Relaxed surfaces of Sc6Mg3O (R-3m)

Miller indices refer to the conventional cell with roughly a = 9.7 Å, c = 15.8 Å. A slab's termination, or an adsorbate's site, needn't be the most stable one. Unless it was free, the lattice is the bulk crystal's, which may come from another functional.

A (10-11) slab (24 Mg, 8 O and 48 Sc atoms, net moment 22.6 μB), relaxed in r2SCAN:
80
Lattice="7.68 0 0 3.1464 15.0342 0 0 0 29.7153" pbc="T T F"
O 10.762 14.974 8.055
Sc 9.261 13.768 8.521
Mg 4.026 1.317 8.602
Mg 2.077 3.73 8.584
Sc 7.735 6.267 8.578
Mg 5.614 8.748 8.583
Mg 3.657 11.147 8.6
Sc 7.242 1.743 8.816
Sc 4.776 14.221 8.789
Sc 8.8 9.21 8.946
Sc 5.251 4.304 9.011
Sc 3.136 6.744 8.951
Sc 6.813 11.727 9.03
Mg 2.006 1.619 10.936
Sc 7.606 4.166 10.893
Sc 5.629 6.589 10.906
Sc 9.171 11.668 10.886
Sc 7.205 14.102 10.873
Mg 3.596 9.165 10.975
O 5.413 4.389 11.198
O 6.971 11.911 11.204
Sc 5.245 2.199 11.299
Sc 3.232 4.656 11.33
Sc 6.792 9.722 11.348
Sc 4.791 12.202 11.311
Mg 8.798 7.147 11.422
Mg 10.347 14.645 11.452
Sc 7.742 2.123 13.432
Sc 5.647 4.579 13.357
Sc 3.668 7.138 13.445
Sc 9.311 9.64 13.447
Sc 7.213 12.109 13.358
Sc 5.236 14.661 13.437
Mg 5.232 0.069 13.838
Sc 3.11 2.52 13.811
Mg 1.138 5.115 13.837
Mg 6.81 7.579 13.84
Sc 4.682 10.047 13.836
Mg 2.709 12.621 13.837
O 1.572 1.278 14.853
O 3.147 8.795 14.862
Sc 0.038 0.026 15.879
Mg 5.59 2.495 15.876
Mg 3.582 4.958 15.878
Sc 1.61 7.553 15.904
Mg 7.168 10.005 15.877
Mg 5.157 12.487 15.878
Sc 3.088 0.433 16.268
Sc 1.052 2.935 16.27
Sc 4.657 7.95 16.283
Sc 2.631 10.447 16.278
Sc 6.753 5.494 16.358
Sc 8.333 12.998 16.357
Mg 3.602 2.926 18.293
Mg 5.199 10.463 18.263
Sc 5.608 0.351 18.367
Sc 1.488 5.417 18.385
Sc 7.155 7.874 18.416
Sc 3.075 12.906 18.404
O 6.987 5.684 18.517
O 8.575 13.196 18.511
Mg 1.123 0.909 18.741
Sc 6.77 3.484 18.809
Sc 4.794 5.908 18.823
Mg 2.713 8.454 18.779
Sc 8.341 11.006 18.842
Sc 6.375 13.439 18.829
Sc 7.149 5.769 20.704
Sc 8.733 13.38 20.685
Sc 3.6 0.863 20.769
Sc 1.583 3.33 20.765
Sc 5.158 8.33 20.9
Sc 3.09 10.886 20.927
Mg 6.786 1.325 21.132
Sc 4.665 3.806 21.138
Mg 2.642 6.344 21.131
Mg 8.374 8.756 21.113
Mg 4.21 13.96 21.116
Sc 6.285 11.339 21.194
O 4.784 10.133 21.66

A (10-11) slab (12 Mg, 4 O and 24 Sc atoms, net moment 11.1 μB), relaxed in r2SCAN with the first 13 atoms held:
40
Lattice="7.68 0 0 -1.5732 7.5171 0 0 0 28.6867" pbc="T T F"
Sc 2.048 4.575 13.363
Sc -0.042 2.114 13.451
Sc 4.029 7.125 13.451
Mg 2.439 0.057 13.829
Sc 4.575 2.522 13.795
Mg 6.551 5.118 13.829
O 6.107 1.278 14.858
Sc 7.638 0.034 15.92
Mg 2.095 2.499 15.886
Mg 4.09 4.955 15.886
Sc 4.575 0.443 16.264
Sc 6.611 2.948 16.264
Sc 0.912 5.498 16.353
O -1.501 7.458 8.049
Sc -0.008 6.245 8.512
Mg 3.651 1.285 8.6
Mg 5.597 3.68 8.6
Sc 0.449 1.746 8.804
Sc 4.489 6.72 8.804
Sc 2.45 4.248 9.015
Mg 5.684 1.622 10.946
Sc 0.08 4.164 10.888
Sc 2.047 6.586 10.888
O 2.275 4.391 11.2
Sc 2.445 2.199 11.307
Sc 4.456 4.673 11.307
Mg -1.097 7.13 11.44
Mg 4.074 2.929 18.314
Sc 2.074 0.359 18.392
Sc 6.181 5.413 18.392
O 0.68 5.687 18.52
Mg 6.541 0.925 18.757
Sc 0.897 3.491 18.821
Sc 2.874 5.924 18.821
Sc 0.533 5.806 20.701
Sc 4.077 0.861 20.793
Sc 6.099 3.35 20.793
Mg 0.882 1.291 21.14
Sc 3.004 3.799 21.136
Mg 5.024 6.39 21.14

A (01-12) slab (12 Mg, 4 O and 24 Sc atoms, net moment 9.6 μB), relaxed in r2SCAN:
40
Lattice="7.68 0 0 0 9.685 0 0 0 25.199" pbc="T T F"
Sc 7.401 0 7.677
Mg 7.338 3.241 7.657
Mg 7.338 6.444 7.657
Sc 3.999 3.239 8.204
Sc 3.999 6.446 8.204
Mg 3.998 0 8.339
Sc 1.652 4.842 9.514
Sc 1.567 1.616 9.564
O 3.828 4.842 9.649
Sc 1.567 8.069 9.564
O 0.032 0 9.752
Sc 6.153 1.619 9.975
Sc 6.01 4.842 9.961
Sc 6.153 8.066 9.975
Sc 3.676 3.232 11.213
Sc 3.676 6.453 11.213
Mg 3.68 0 11.457
Sc 0.475 0 11.955
Mg 0.421 3.253 11.989
Mg 0.421 6.432 11.989
Mg 5.686 1.589 13.21
Sc 5.632 4.842 13.244
Mg 5.686 8.096 13.21
Mg 2.426 4.842 13.742
Sc 2.43 1.61 13.986
Sc 2.43 8.075 13.986
Sc 0.097 0 15.238
Sc 7.634 3.223 15.224
Sc 7.634 6.462 15.224
O 6.075 4.842 15.447
O 2.279 0 15.55
Sc 4.54 3.227 15.635
Sc 4.54 6.458 15.635
Sc 4.455 0 15.685
Mg 2.109 4.842 16.86
Sc 2.108 1.604 16.995
Sc 2.108 8.081 16.995
Mg 6.448 1.601 17.542
Sc 6.385 4.842 17.522
Mg 6.448 8.084 17.542

A (02-21) slab (18 Mg, 6 O and 36 Sc atoms, net moment 16.7 μB), relaxed in r2SCAN with the first 20 atoms held:
60
Lattice="9.685 0 0 -4.8425 10.894 0 0 0 26.4784" pbc="T T F"
O 4.842 4.371 11.503
Sc 0 2.818 12.102
Sc 3.228 2.929 12.085
Sc 6.457 2.929 12.085
Sc 1.575 0.1 12.321
Mg 4.842 0.12 12.264
Sc 8.11 0.1 12.321
Mg -3.261 7.918 13.39
Mg 3.261 7.918 13.39
Sc 0 8.017 13.436
O 0 1.109 13.53
Sc 4.842 5.095 13.624
Mg -1.582 5.194 13.67
Mg 1.582 5.194 13.67
Sc 1.575 2.118 14.739
Sc 8.11 2.118 14.739
Mg 4.842 2.098 14.795
Sc -1.614 10.183 14.975
Sc 1.614 10.183 14.975
Sc 4.842 10.294 14.958
Sc 0 9.294 8.017
O 4.842 10.594 7.95
Sc -3.216 9.483 8.061
Sc 3.216 9.483 8.061
Sc -1.624 6.696 8.314
Sc 1.624 6.696 8.314
Mg 4.842 6.793 8.438
Sc 4.842 3.727 9.448
O 0 7.662 9.411
Mg 1.619 3.63 9.459
Mg 8.066 3.63 9.459
Sc 0 0.845 9.604
Mg 3.311 0.818 9.666
Mg 6.374 0.818 9.666
Sc -1.593 8.646 10.599
Sc 1.593 8.646 10.599
Sc 0 5.965 10.837
Sc 3.222 5.857 10.95
Sc 6.463 5.857 10.95
Mg 4.842 8.673 10.861
O 0 8.741 15.563
Sc -1.621 7.253 16.118
Sc 1.621 7.253 16.118
Mg 0 4.424 16.245
Sc 4.842 7.146 16.239
Sc 3.251 4.457 16.439
Sc 6.434 4.457 16.439
Sc 0 1.431 17.408
Mg 3.286 1.379 17.402
Mg 6.399 1.379 17.402
O 4.842 5.429 17.647
Sc 0 9.389 17.613
Mg -3.235 9.487 17.626
Mg 3.235 9.487 17.626
Mg 0 6.332 18.647
Sc 3.21 6.39 18.744
Sc 6.475 6.39 18.744
Sc -1.594 3.657 18.924
Sc 1.594 3.657 18.924
Sc 4.842 3.786 19.002

A (0001) slab (12 Mg, 4 O and 24 Sc atoms, net moment 13.6 μB), relaxed in r2SCAN with the first 20 atoms held:
40
Lattice="9.685 0 0 -4.8425 8.3875 0 0 0 24.1848" pbc="T T F"
Mg 0 1.826 10.118
Sc 3.267 1.886 10.123
Sc 6.418 1.886 10.123
Sc 4.842 4.615 10.123
Mg -3.261 7.474 10.118
Mg 3.261 7.474 10.118
Sc -1.614 4.66 10.226
Sc 1.614 4.66 10.226
Sc 0 7.455 10.226
O 0 5.592 11.47
Sc 0 3.728 12.715
Sc -1.614 6.524 12.715
Sc 1.614 6.524 12.715
Sc 1.575 0.909 12.818
Sc 8.11 0.909 12.818
Mg 4.842 0.969 12.822
Mg 3.261 3.709 12.822
Mg 6.424 3.709 12.822
Sc 4.842 6.569 12.818
O 0 0 14.103
Sc 1.643 0.949 7.478
Sc 8.042 0.949 7.478
Sc 4.842 6.49 7.478
Sc 4.842 1.029 7.603
Mg 0 3.724 7.63
Sc 3.313 3.679 7.603
Sc 6.372 3.679 7.603
Mg -1.618 6.526 7.63
Mg 1.618 6.526 7.63
O 4.842 2.796 8.915
Sc 0 1.783 15.347
Mg -1.607 4.664 15.296
Mg 1.607 4.664 15.296
Mg 0 7.447 15.296
Sc -3.299 7.496 15.347
Sc 3.299 7.496 15.347
Sc 3.236 1.868 15.555
Sc 6.449 1.868 15.555
Sc 4.842 4.651 15.555
O 4.842 2.796 16.27

A (02-21) slab (36 Mg, 12 O and 72 Sc atoms, net moment 33.3 μB), relaxed in r2SCAN:
120
Lattice="11.9218 0 0 -4.0539 17.7001 0 0 0 27.0598" pbc="T T F"
O 11.668 0.112 7.955
Sc 0.525 5.092 8.018
Sc 4.448 13.892 8.028
Sc 11.314 2.048 8.078
Sc 1.983 7.973 8.132
Sc 3.274 10.882 8.135
Sc 5.939 16.778 8.078
Sc 9.403 4.649 8.3
Sc -1.176 7.622 8.308
Sc 1.431 13.455 8.319
Sc 2.741 16.447 8.309
Mg 8.203 1.654 8.428
Mg 0.194 10.508 8.419
Sc 5.408 2.901 9.403
O -0.967 5.742 9.398
Mg 6.595 5.912 9.413
Mg 7.909 8.843 9.409
Sc -2.586 11.742 9.413
O 2.966 14.564 9.411
Mg -1.358 14.728 9.435
Mg -0.053 17.689 9.439
Sc -3.248 17.337 9.6
Mg 2.112 2.721 9.653
Mg 3.367 5.511 9.652
Sc 4.66 8.529 9.658
Mg 6.035 11.503 9.659
Mg 7.267 14.307 9.661
Sc -0.724 3.886 10.586
Sc 0.576 6.785 10.61
Sc 3.227 12.72 10.62
Sc 4.507 15.631 10.593
Sc 9.384 6.431 10.811
Mg 1.929 9.74 10.823
Sc 1.409 15.266 10.827
Sc 6.687 0.558 10.934
Mg 9.905 0.896 10.872
Sc 7.996 3.524 10.933
Sc -1.309 9.408 10.948
Sc 0.01 12.352 10.952
O 5.975 2.647 11.468
O -2.015 11.49 11.481
Sc 4.001 1.765 12.008
Sc 5.3 4.698 12.017
Sc 7.932 10.62 12.026
Sc -2.684 13.546 12.018
Sc 6.489 7.718 12.075
Sc -1.475 16.55 12.114
Sc 0.749 1.366 12.29
Mg 2.061 4.379 12.306
Sc 3.402 7.381 12.321
Sc 4.666 10.228 12.325
Mg 6 13.234 12.315
Sc 7.354 16.228 12.297
Mg 9.86 2.659 13.418
Sc -0.66 5.594 13.412
Mg 0.591 8.609 13.421
Mg 1.877 11.492 13.426
Sc 3.269 14.446 13.43
Mg 4.517 17.448 13.421
O 4.947 8.4 13.53
O -3.04 17.25 13.53
Sc 6.626 2.353 13.63
Mg 8.018 5.307 13.633
Mg 9.304 8.19 13.639
Sc -1.367 11.205 13.648
Mg 0.034 14.14 13.642
Mg 1.324 17.051 13.638
Mg 3.895 3.565 14.745
Sc 5.229 6.571 14.735
Sc 6.493 9.418 14.739
Sc 2.541 0.571 14.763
Mg 7.834 12.42 14.754
Sc -2.776 15.433 14.769
Sc 11.37 0.249 14.946
Sc 0.657 3.253 15.042
Sc 1.963 6.179 15.034
Sc 3.406 9.081 14.985
Sc 4.595 12.101 15.042
Sc 5.894 15.034 15.052
O -0.012 5.31 15.579
O 3.92 14.152 15.592
Sc 9.885 4.447 16.107
Sc -0.718 7.391 16.112
Sc 1.899 13.276 16.127
Sc 3.208 16.241 16.126
Sc 8.486 1.533 16.233
Mg 7.966 7.059 16.237
Sc 0.51 10.368 16.249
Mg -0.01 15.903 16.188
Sc 6.668 4.079 16.44
Sc 9.318 10.015 16.449
Sc 5.388 1.168 16.467
Sc -1.303 12.913 16.474
Mg 2.628 2.492 17.398
Mg 3.86 5.296 17.401
Sc 5.235 8.271 17.402
Mg 6.527 11.288 17.408
Mg 7.783 14.078 17.407
Sc -2.833 17.163 17.46
Mg 11.253 2.071 17.624
O 6.929 2.235 17.649
Sc 0.559 5.057 17.647
Mg 3.3 10.887 17.647
Mg 5.894 16.81 17.621
Mg 1.986 7.956 17.651
O -1.059 11.057 17.662
Sc 4.487 13.898 17.657
Mg 9.701 6.291 18.641
Mg 1.692 15.145 18.632
Sc 8.464 3.344 18.74
Sc 7.154 0.352 18.751
Sc -0.851 9.177 18.752
Sc 0.491 12.15 18.76
Sc 6.621 5.917 18.925
Sc 7.912 8.826 18.928
Sc 3.956 0.021 18.982
Sc 5.447 2.907 19.031
Sc -2.552 11.707 19.041
Sc -1.419 14.751 18.981
O -1.773 16.687 19.104
